Relaxed crystal structures

Li3Ni2RhO6 (C2/m), relaxed in r2SCAN:
{"group": "C2/m", "cell": {"a": 12.845, "b": 2.881, "c": 5.794, "beta": 101.97}, "sites": [["Li", "2a", 0, 0, 0], ["Li", "4i", 0.3349, 0, 0.6795], ["Ni", "4i", 0.3328, 0, 0.1575], ["Rh", "2c", 0, 0, 0.5], ["O", "4i", 0.1594, 0, 0.611], ["O", "4i", 0.1693, 0, 0.0659], ["O", "4i", 0.4994, 0, 0.7427]]}

LiNiO2 (Imma), relaxed in r2SCAN:
{"group": "Imma", "cell": {"a": 5.694, "b": 5.726, "c": 8.155}, "sites": [["Li", "4b", 0, 0, 0.5], ["Li", "4d", 0.25, 0.25, 0.75], ["Ni", "4a", 0, 0, 0], ["Ni", "4c", 0.25, 0.25, 0.25], ["O", "8h", 0, 0.0171, 0.2297], ["O", "8i", 0.2312, 0.25, -0.0016]]}

Li2Ni3O5 (C2/m), relaxed in r2SCAN:
{"group": "C2/m", "cell": {"a": 5.027, "b": 14.397, "c": 5.006, "beta": 109.57}, "sites": [["Ni", "2a", 0, 0, 0], ["Ni", "4g", 0, 0.2011, 0], ["Ni", "4g", 0, 0.4001, 0], ["Ni", "2d", 0, 0.5, 0.5], ["Li", "4h", 0, 0.1066, 0.5], ["Li", "4h", 0, 0.3027, 0.5], ["O", "4i", 0.7216, 0, 0.2253], ["O", "8j", 0.7318, 0.1915, 0.2258], ["O", "8j", 0.7677, 0.4017, 0.228]]}

Li4Ni5O10 (C2/m), relaxed in r2SCAN:
{"group": "C2/m", "cell": {"a": 4.93, "b": 14.257, "c": 5.007, "beta": 109.35}, "sites": [["Ni", "2a", 0, 0, 0], ["Ni", "4g", 0, 0.2011, 0], ["Ni", "4g", 0, 0.4008, 0], ["Li", "4h", 0, 0.0924, 0.5], ["Li", "4h", 0, 0.3082, 0.5], ["O", "4i", 0.7549, 0, 0.2074], ["O", "8j", 0.748, 0.2032, 0.2139], ["O", "8j", 0.72, 0.3918, 0.2215]]}
